Relaxed crystal structures

MoOCl3 (P21/c), relaxed in r2SCAN+rVV10:
{"group": "P2_1/c", "cell": {"a": 5.65, "b": 13.391, "c": 6.021, "beta": 92.36}, "sites": [["Mo", "4e", 0.012, 0.1581, 0.3079], ["O", "4e", 0.1807, 0.5759, 0.1059], ["Cl", "4e", 0.1929, 0.6919, 0.5544], ["Cl", "4e", 0.2729, 0.1827, 0.6158], ["Cl", "4e", 0.2861, 0.0622, 0.1403]]}

Ta2O3Cl4 (C2/m), relaxed in r2SCAN+rVV10:
{"group": "C2/m", "cell": {"a": 22.905, "b": 3.802, "c": 9.911, "beta": 108.12}, "sites": [["Ta", "4i", 0.3232, 0, 0.8797], ["Ta", "4i", 0.1506, 0, 0.8296], ["O", "4i", 0.2381, 0, 0.8687], ["O", "4i", 0.8296, 0, 0.938], ["O", "4i", 0.6548, 0, 0.8877], ["Cl", "4i", 0.2943, 0, 0.6382], ["Cl", "4i", 0.1374, 0, 0.5924], ["Cl", "4i", 0.4258, 0, 0.8921], ["Cl", "4i", 0.0455, 0, 0.7923]]}

HfOCl2 (P21/m), relaxed in r2SCAN+rVV10:
{"group": "P2_1/m", "cell": {"a": 8.475, "b": 3.267, "c": 6.064, "beta": 104.73}, "sites": [["Hf", "2e", 0.1762, 0.25, 0.0283], ["O", "2e", 0.0743, 0.75, 0.1447], ["Cl", "2e", 0.4102, 0.75, 0.2197], ["Cl", "2e", 0.1911, 0.75, 0.7065]]}
